Relaxed structures from a DFT study of the etch step (*O)2SiF2 + CHF3(g) → (*O)SiF3 + *OCHF2 (CHF3 breaking the Si-O back bond; once the site has reacted with 1 HF) on amorphous SiO2 with 4.1 OH per nm²

They can include metastable forms, forms that only their symmetry keeps from distorting, and reference structures, such as a clean host or a free molecule. Many lattices were held, and may come from another functional. Learned potentials proposed many of the starting structures, and made any amorphous part.

A slab (1 C, 5 F, 13 H, 59 O and 29 Si atoms), relaxed in r2SCAN+rVV10 with the first 34 atoms held:
107
Lattice="12.0481 0 0 -0.1842 12.0409 0 0 0 25" pbc="T T F"
H 6.495 8.504 6
H 1.397 2.37 6.221
H 5.891 4.253 6.189
H 11.44 11.547 6.235
O 0.269 11.591 6.618
O 0.771 2.226 6.933
O 8.161 3.645 7.092
H 10.633 4.226 7.212
Si 6.606 3.958 7.436
Si 6.571 8.685 7.449
Si 0.771 0.764 7.654
O 7.192 10.182 7.744
H 2.94 4.14 7.884
Si 9.444 3.98 8.027
O 5.941 2.668 8.148
O 7.549 7.546 8.092
O 5.076 8.57 8.086
O 2.237 0.405 8.21
O 6.488 5.182 8.481
O 9.145 0.083 8.704
O 11.695 0.874 8.784
O 9.067 5.368 8.81
O 3.884 10.753 8.875
O 9.703 2.679 8.951
Si 7.654 6.183 8.968
Si 7.948 10.878 9.001
Si 3.326 0.06 9.347
Si 10.2 1.178 9.301
Si 4.285 9.267 9.312
O 8.806 9.659 9.647
O 2.968 8.441 9.835
O 6.863 11.426 10.101
O 5.329 9.28 10.562
O 2.308 11.819 10.685
Si 2.951 4.263 9.348
O 2.971 5.862 9.49
Si 5.348 2.514 9.643
O 4.479 1.148 9.658
O 4.319 3.701 10.007
O 1.718 3.564 10.173
O 7.359 6.47 10.528
O 6.606 2.638 10.638
Si 2.865 7.018 10.583
O 10.261 1.041 10.907
Si 9.271 9.536 11.198
O 1.447 6.792 11.336
O 10.814 9.919 11.399
O 4.168 7.027 11.564
Si 1.285 3.238 11.714
Si 7.151 11.563 11.709
O 11.723 3.063 11.786
O 9.01 8.059 11.772
O 9.039 3.153 11.898
Si 4.994 8.396 11.914
Si 10.365 2.207 12.037
Si 7.505 2.573 11.986
Si 7.703 7.118 11.958
O 8.372 10.564 12.073
Si 2.065 0.264 12.16
O 7.758 0.987 12.181
O 2.046 1.895 12.25
O 0.372 11.781 12.34
O 6.437 7.989 12.503
O 1.713 4.52 12.646
Si 11.628 10.426 12.698
Si 1.219 6.072 12.773
O 5.966 11.175 12.751
O 4.025 9.228 12.897
O 8.057 6.03 13.076
O 0.565 9.215 13.101
O 6.666 3.256 13.167
O 11.742 6.117 13.335
O 2.815 11.592 13.278
O 10.411 1.513 13.491
O 2.039 7.043 13.809
H 7.161 3.653 13.912
H 4.197 3.913 13.865
O 10.626 10.884 13.901
Si 3.44 10.272 13.991
Si 1.28 8.409 14.323
H 7.989 9.838 14.289
Si 6.133 11.042 14.376
Si 10.717 0.336 14.558
Si 8.283 6.093 14.685
O 7.153 9.825 14.775
F 3.58 2.333 14.946
C 3.98 3.612 14.891
Si 11.341 6.484 14.893
O 2.364 9.458 14.909
O 4.661 10.727 14.949
O 6.88 0.37 15.038
O 9.758 6.705 14.983
O 8.163 4.521 15.087
O 0.08 0.586 15.308
O 0.102 7.86 15.3
H 7.095 7.906 15.338
F 2.993 4.369 15.42
O 7.17 6.948 15.467
O 9.487 0.302 15.609
H 0.297 1.465 15.626
F 5.059 3.748 15.671
O 11.737 5.271 15.895
H 8.094 4.219 15.996
Si 8.023 0.657 16.131
H 0.61 5.185 16.156
F 7.947 2.184 16.526
F 7.556 11.889 17.446

A slab (1 C, 5 F, 13 H, 59 O and 29 Si atoms), relaxed in r2SCAN+rVV10 with the first 34 atoms held:
107
Lattice="12.0481 0 0 -0.1842 12.0409 0 0 0 25" pbc="T T F"
H 6.495 8.504 6
H 1.397 2.37 6.221
H 5.891 4.253 6.189
H 11.44 11.547 6.235
O 0.269 11.591 6.618
O 0.771 2.226 6.933
O 8.161 3.645 7.092
H 10.633 4.226 7.212
Si 6.606 3.958 7.436
Si 6.571 8.685 7.449
Si 0.771 0.764 7.654
O 7.192 10.182 7.744
H 2.94 4.14 7.884
Si 9.444 3.98 8.027
O 5.941 2.668 8.148
O 7.549 7.546 8.092
O 5.076 8.57 8.086
O 2.237 0.405 8.21
O 6.488 5.182 8.481
O 9.145 0.083 8.704
O 11.695 0.874 8.784
O 9.067 5.368 8.81
O 3.884 10.753 8.875
O 9.703 2.679 8.951
Si 7.654 6.183 8.968
Si 7.948 10.878 9.001
Si 3.326 0.06 9.347
Si 10.2 1.178 9.301
Si 4.285 9.267 9.312
O 8.806 9.659 9.647
O 2.968 8.441 9.835
O 6.863 11.426 10.101
O 5.329 9.28 10.562
O 2.308 11.819 10.685
Si 2.959 4.262 9.349
O 2.954 5.861 9.49
Si 5.35 2.516 9.644
O 4.476 1.153 9.659
O 4.334 3.713 10.002
O 1.74 3.546 10.181
O 7.357 6.47 10.531
O 6.612 2.635 10.637
Si 2.864 7.017 10.584
O 10.267 1.031 10.906
Si 9.267 9.539 11.199
O 1.453 6.791 11.353
O 10.817 9.903 11.401
O 4.175 7.021 11.554
Si 1.303 3.228 11.721
Si 7.152 11.566 11.71
O 11.74 3.055 11.773
O 9.006 8.061 11.767
O 9.064 3.151 11.878
Si 4.989 8.395 11.909
Si 10.384 2.204 12.024
Si 7.527 2.579 11.973
Si 7.694 7.133 11.957
O 8.384 10.583 12.063
Si 2.067 0.252 12.162
O 7.756 0.993 12.189
O 2.042 1.879 12.272
O 0.371 11.766 12.335
O 6.434 8.01 12.508
O 1.705 4.51 12.658
Si 11.634 10.408 12.694
Si 1.221 6.06 12.785
O 5.963 11.184 12.753
O 4.002 9.214 12.884
O 8.035 6.057 13.097
O 0.565 9.198 13.112
O 6.738 3.305 13.162
O 11.736 6.108 13.343
O 2.798 11.564 13.281
O 10.437 1.52 13.489
H 7.263 3.761 13.844
O 2.035 7.027 13.827
O 10.642 10.881 13.905
Si 3.435 10.249 13.989
Si 1.286 8.396 14.334
Si 6.087 11.176 14.39
Si 10.78 0.343 14.535
F 4.646 1.583 14.484
Si 8.265 6.214 14.697
H 8.16 10.385 14.72
Si 11.331 6.506 14.883
O 2.367 9.44 14.923
O 7.24 10.153 14.902
O 4.661 10.684 14.946
O 6.611 0.631 14.988
O 9.757 6.793 14.969
O 8.091 4.667 15.18
O 0.139 0.614 15.286
O 0.107 7.861 15.323
H 7.179 8.109 15.291
H 0.466 1.511 15.38
C 5.688 1.564 15.358
H 6.135 2.555 15.407
O 7.189 7.151 15.438
O 9.549 0.274 15.604
O 11.747 5.26 15.844
H 8.288 4.367 16.071
F 5.168 1.246 16.573
H 0.111 5.47 16.685
F 8.325 2.286 16.764
Si 8.988 0.867 16.969
F 7.747 11.95 17.602
F 10.147 1.084 18.005

A slab (1 C, 5 F, 13 H, 59 O and 29 Si atoms), relaxed in r2SCAN+rVV10 with the first 34 atoms held:
107
Lattice="12.0481 0 0 -0.1842 12.0409 0 0 0 25" pbc="T T F"
H 6.495 8.504 6
H 1.397 2.37 6.221
H 5.891 4.253 6.189
H 11.44 11.547 6.235
O 0.269 11.591 6.618
O 0.771 2.226 6.933
O 8.161 3.645 7.092
H 10.633 4.226 7.212
Si 6.606 3.958 7.436
Si 6.571 8.685 7.449
Si 0.771 0.764 7.654
O 7.192 10.182 7.744
H 2.94 4.14 7.884
Si 9.444 3.98 8.027
O 5.941 2.668 8.148
O 7.549 7.546 8.092
O 5.076 8.57 8.086
O 2.237 0.405 8.21
O 6.488 5.182 8.481
O 9.145 0.083 8.704
O 11.695 0.874 8.784
O 9.067 5.368 8.81
O 3.884 10.753 8.875
O 9.703 2.679 8.951
Si 7.654 6.183 8.968
Si 7.948 10.878 9.001
Si 3.326 0.06 9.347
Si 10.2 1.178 9.301
Si 4.285 9.267 9.312
O 8.806 9.659 9.647
O 2.968 8.441 9.835
O 6.863 11.426 10.101
O 5.329 9.28 10.562
O 2.308 11.819 10.685
Si 2.952 4.264 9.349
O 2.97 5.863 9.492
Si 5.348 2.514 9.643
O 4.479 1.148 9.658
O 4.319 3.701 10.007
O 1.719 3.565 10.174
O 7.358 6.47 10.526
O 6.604 2.636 10.642
Si 2.866 7.019 10.585
O 10.262 1.043 10.907
Si 9.271 9.532 11.197
O 1.45 6.791 11.342
O 10.814 9.917 11.399
O 4.167 7.031 11.567
Si 1.282 3.241 11.715
Si 7.153 11.561 11.709
O 11.722 3.064 11.783
O 9.011 8.055 11.771
O 9.036 3.153 11.902
Si 4.994 8.399 11.915
Si 10.364 2.209 12.037
Si 7.505 2.569 11.989
Si 7.702 7.116 11.957
O 8.37 10.557 12.074
Si 2.063 0.263 12.158
O 7.766 0.983 12.177
O 2.047 1.895 12.249
O 0.372 11.779 12.336
O 6.439 7.992 12.502
O 1.711 4.519 12.651
Si 11.627 10.425 12.698
Si 1.222 6.072 12.78
O 5.97 11.177 12.754
O 4.029 9.236 12.898
O 8.052 6.026 13.074
O 0.568 9.216 13.1
O 6.66 3.236 13.175
O 11.745 6.116 13.341
O 2.818 11.604 13.281
O 10.418 1.517 13.492
H 3.965 3.012 13.776
O 2.039 7.044 13.816
H 7.151 3.643 13.918
O 10.628 10.886 13.9
Si 3.444 10.278 13.993
Si 1.281 8.412 14.325
H 7.978 9.812 14.269
Si 6.142 11.038 14.38
Si 10.736 0.34 14.557
Si 8.276 6.098 14.682
C 3.77 3.212 14.83
O 7.15 9.809 14.77
Si 11.335 6.491 14.896
O 2.366 9.462 14.908
O 6.911 0.355 15.041
O 9.752 6.713 14.975
O 4.665 10.74 14.95
F 3.905 4.514 15.107
O 8.153 4.527 15.089
F 2.505 2.854 15.162
O 0.106 0.589 15.291
O 0.1 7.866 15.302
H 7.09 7.916 15.329
H 0.399 1.482 15.488
O 7.165 6.958 15.46
O 9.517 0.302 15.62
F 4.605 2.522 15.614
O 11.719 5.28 15.905
H 8.147 4.219 15.999
Si 8.05 0.652 16.135
H 0.573 5.226 16.231
F 7.968 2.181 16.519
F 7.584 11.889 17.453

A slab (1 C, 5 F, 13 H, 59 O and 29 Si atoms), relaxed in r2SCAN+rVV10 with the first 34 atoms held:
107
Lattice="12.0481 0 0 -0.1842 12.0409 0 0 0 25" pbc="T T F"
H 6.495 8.504 6
H 1.397 2.37 6.221
H 5.891 4.253 6.189
H 11.44 11.547 6.235
O 0.269 11.591 6.618
O 0.771 2.226 6.933
O 8.161 3.645 7.092
H 10.633 4.226 7.212
Si 6.606 3.958 7.436
Si 6.571 8.685 7.449
Si 0.771 0.764 7.654
O 7.192 10.182 7.744
H 2.94 4.14 7.884
Si 9.444 3.98 8.027
O 5.941 2.668 8.148
O 7.549 7.546 8.092
O 5.076 8.57 8.086
O 2.237 0.405 8.21
O 6.488 5.182 8.481
O 9.145 0.083 8.704
O 11.695 0.874 8.784
O 9.067 5.368 8.81
O 3.884 10.753 8.875
O 9.703 2.679 8.951
Si 7.654 6.183 8.968
Si 7.948 10.878 9.001
Si 3.326 0.06 9.347
Si 10.2 1.178 9.301
Si 4.285 9.267 9.312
O 8.806 9.659 9.647
O 2.968 8.441 9.835
O 6.863 11.426 10.101
O 5.329 9.28 10.562
O 2.308 11.819 10.685
Si 2.95 4.264 9.348
O 2.969 5.863 9.49
Si 5.346 2.515 9.643
O 4.479 1.148 9.657
O 4.318 3.702 10.007
O 1.715 3.566 10.172
O 7.361 6.471 10.527
O 6.603 2.642 10.64
Si 2.864 7.019 10.583
O 10.261 1.041 10.906
Si 9.272 9.537 11.197
O 1.447 6.792 11.337
O 10.816 9.919 11.396
O 4.167 7.027 11.566
Si 1.282 3.238 11.713
Si 7.151 11.563 11.709
O 11.721 3.064 11.786
O 9.01 8.061 11.774
O 9.037 3.152 11.899
Si 4.994 8.397 11.914
Si 10.364 2.207 12.037
Si 7.503 2.574 11.987
Si 7.705 7.119 11.958
O 8.375 10.567 12.073
Si 2.065 0.265 12.16
O 7.754 0.987 12.181
O 2.041 1.894 12.244
O 0.374 11.779 12.341
O 6.437 7.988 12.503
O 1.711 4.52 12.647
Si 11.63 10.424 12.696
Si 1.217 6.072 12.775
O 5.97 11.168 12.752
O 4.026 9.229 12.898
O 8.06 6.029 13.074
O 0.566 9.212 13.098
O 6.669 3.258 13.172
O 11.741 6.116 13.338
O 2.815 11.594 13.278
O 10.41 1.509 13.49
O 2.039 7.042 13.81
H 7.173 3.653 13.914
H 4.262 4.074 13.929
O 10.628 10.882 13.899
Si 3.441 10.273 13.991
Si 1.28 8.409 14.323
H 7.987 9.828 14.287
Si 6.136 11.038 14.378
Si 10.721 0.333 14.556
Si 8.283 6.094 14.683
F 3.649 2.382 14.825
O 7.153 9.818 14.777
C 4.006 3.67 14.91
Si 11.339 6.487 14.896
O 2.364 9.459 14.908
O 4.663 10.73 14.949
O 6.891 0.364 15.037
O 9.756 6.713 14.981
O 8.167 4.523 15.086
O 0.087 0.584 15.3
O 0.102 7.862 15.301
H 7.093 7.906 15.338
F 2.968 4.345 15.454
O 7.164 6.947 15.459
O 9.496 0.299 15.614
H 0.284 1.451 15.661
F 5.041 3.764 15.753
O 11.731 5.274 15.899
H 8.092 4.222 15.995
Si 8.031 0.656 16.131
H 0.594 5.209 16.197
F 7.955 2.185 16.517
F 7.563 11.894 17.449

A slab (1 C, 5 F, 13 H, 59 O and 29 Si atoms), relaxed in r2SCAN+rVV10 with the first 34 atoms held:
107
Lattice="12.0481 0 0 -0.1842 12.0409 0 0 0 25" pbc="T T F"
H 6.495 8.504 6
H 1.397 2.37 6.221
H 5.891 4.253 6.189
H 11.44 11.547 6.235
O 0.269 11.591 6.618
O 0.771 2.226 6.933
O 8.161 3.645 7.092
H 10.633 4.226 7.212
Si 6.606 3.958 7.436
Si 6.571 8.685 7.449
Si 0.771 0.764 7.654
O 7.192 10.182 7.744
H 2.94 4.14 7.884
Si 9.444 3.98 8.027
O 5.941 2.668 8.148
O 7.549 7.546 8.092
O 5.076 8.57 8.086
O 2.237 0.405 8.21
O 6.488 5.182 8.481
O 9.145 0.083 8.704
O 11.695 0.874 8.784
O 9.067 5.368 8.81
O 3.884 10.753 8.875
O 9.703 2.679 8.951
Si 7.654 6.183 8.968
Si 7.948 10.878 9.001
Si 3.326 0.06 9.347
Si 10.2 1.178 9.301
Si 4.285 9.267 9.312
O 8.806 9.659 9.647
O 2.968 8.441 9.835
O 6.863 11.426 10.101
O 5.329 9.28 10.562
O 2.308 11.819 10.685
Si 2.949 4.265 9.35
O 2.971 5.864 9.488
Si 5.348 2.515 9.644
O 4.481 1.148 9.658
O 4.318 3.702 10.006
O 1.716 3.573 10.179
O 7.359 6.476 10.526
O 6.604 2.645 10.644
Si 2.866 7.018 10.583
O 10.262 1.037 10.906
Si 9.276 9.538 11.195
O 1.451 6.789 11.342
O 10.822 9.919 11.385
O 4.169 7.026 11.564
Si 1.287 3.24 11.721
Si 7.154 11.561 11.709
O 11.727 3.055 11.793
O 9.012 8.064 11.773
O 9.046 3.143 11.906
Si 4.994 8.397 11.913
Si 10.372 2.197 12.042
Si 7.509 2.573 11.989
Si 7.704 7.123 11.956
O 8.383 10.571 12.071
Si 2.069 0.271 12.159
O 7.749 0.986 12.184
O 2.056 1.898 12.241
O 0.376 11.785 12.344
O 6.438 7.994 12.502
O 1.712 4.52 12.657
Si 11.639 10.421 12.683
Si 1.224 6.073 12.783
O 5.975 11.159 12.753
O 4.02 9.227 12.895
O 8.053 6.032 13.07
O 0.589 9.216 13.074
O 6.684 3.262 13.178
O 11.749 6.122 13.35
O 2.819 11.599 13.278
O 10.417 1.484 13.488
O 2.046 7.047 13.815
H 7.195 3.654 13.916
H 4.356 3.895 13.915
O 10.639 10.859 13.895
Si 3.443 10.276 13.985
Si 1.285 8.415 14.311
H 7.997 9.822 14.322
Si 6.139 11.032 14.378
Si 10.717 0.316 14.555
Si 8.287 6.111 14.677
O 7.149 9.812 14.788
C 4.055 3.616 14.925
Si 11.319 6.519 14.894
O 2.357 9.475 14.908
O 4.664 10.725 14.948
O 6.887 0.36 15.038
F 3.534 2.381 14.952
O 9.74 6.788 14.956
O 8.219 4.538 15.079
O 0.046 0.726 15.3
O 0.096 7.892 15.287
H 7.067 7.893 15.342
F 3.123 4.466 15.407
O 7.15 6.934 15.46
O 9.487 0.228 15.606
F 5.104 3.646 15.759
O 11.641 5.321 15.93
H 0.351 0.197 16.04
H 8.2 4.229 15.989
Si 8.037 0.646 16.124
H 0.5 5.033 16.065
F 8.003 2.181 16.48
F 7.556 11.913 17.458

A slab (1 C, 5 F, 13 H, 59 O and 29 Si atoms), relaxed in r2SCAN+rVV10 with the first 34 atoms held:
107
Lattice="12.0481 0 0 -0.1842 12.0409 0 0 0 25" pbc="T T F"
H 6.495 8.504 6
H 1.397 2.37 6.221
H 5.891 4.253 6.189
H 11.44 11.547 6.235
O 0.269 11.591 6.618
O 0.771 2.226 6.933
O 8.161 3.645 7.092
H 10.633 4.226 7.212
Si 6.606 3.958 7.436
Si 6.571 8.685 7.449
Si 0.771 0.764 7.654
O 7.192 10.182 7.744
H 2.94 4.14 7.884
Si 9.444 3.98 8.027
O 5.941 2.668 8.148
O 7.549 7.546 8.092
O 5.076 8.57 8.086
O 2.237 0.405 8.21
O 6.488 5.182 8.481
O 9.145 0.083 8.704
O 11.695 0.874 8.784
O 9.067 5.368 8.81
O 3.884 10.753 8.875
O 9.703 2.679 8.951
Si 7.654 6.183 8.968
Si 7.948 10.878 9.001
Si 3.326 0.06 9.347
Si 10.2 1.178 9.301
Si 4.285 9.267 9.312
O 8.806 9.659 9.647
O 2.968 8.441 9.835
O 6.863 11.426 10.101
O 5.329 9.28 10.562
O 2.308 11.819 10.685
Si 2.952 4.266 9.349
O 2.973 5.864 9.489
Si 5.348 2.514 9.643
O 4.479 1.148 9.658
O 4.319 3.701 10.007
O 1.717 3.571 10.175
O 7.36 6.473 10.527
O 6.605 2.638 10.64
Si 2.867 7.019 10.585
O 10.26 1.042 10.907
Si 9.273 9.535 11.196
O 1.451 6.787 11.341
O 10.818 9.918 11.393
O 4.168 7.03 11.567
Si 1.282 3.242 11.715
Si 7.154 11.561 11.709
O 11.722 3.063 11.784
O 9.011 8.06 11.773
O 9.037 3.151 11.906
Si 4.994 8.399 11.915
Si 10.365 2.206 12.039
Si 7.503 2.571 11.99
Si 7.703 7.12 11.957
O 8.376 10.564 12.072
Si 2.066 0.266 12.158
O 7.758 0.985 12.181
O 2.051 1.897 12.244
O 0.373 11.783 12.337
O 6.439 7.993 12.502
O 1.708 4.517 12.657
Si 11.63 10.426 12.692
Si 1.221 6.073 12.781
O 5.973 11.17 12.754
O 4.026 9.235 12.897
O 8.053 6.029 13.073
O 0.574 9.219 13.092
O 6.657 3.243 13.173
O 11.742 6.118 13.34
O 2.82 11.604 13.28
O 10.42 1.512 13.493
O 2.037 7.047 13.816
H 3.967 3.235 13.883
H 7.149 3.648 13.916
O 10.627 10.879 13.895
Si 3.444 10.277 13.992
Si 1.28 8.417 14.321
H 7.996 9.832 14.3
Si 6.142 11.038 14.379
Si 10.733 0.332 14.556
Si 8.275 6.102 14.682
O 7.155 9.816 14.779
C 3.658 3.297 14.927
Si 11.336 6.496 14.894
O 2.365 9.465 14.908
O 4.666 10.735 14.949
O 6.9 0.362 15.039
O 9.752 6.71 14.979
F 2.528 2.584 15.141
O 8.14 4.532 15.09
O 0.1 0.572 15.297
F 3.402 4.566 15.282
O 0.095 7.876 15.296
H 7.092 7.924 15.326
H 0.394 1.46 15.512
O 7.164 6.966 15.457
O 9.507 0.29 15.612
F 4.604 2.816 15.738
O 11.733 5.291 15.905
H 8.129 4.224 16
Si 8.045 0.654 16.13
H 0.586 5.258 16.238
F 7.974 2.185 16.508
F 7.575 11.896 17.45
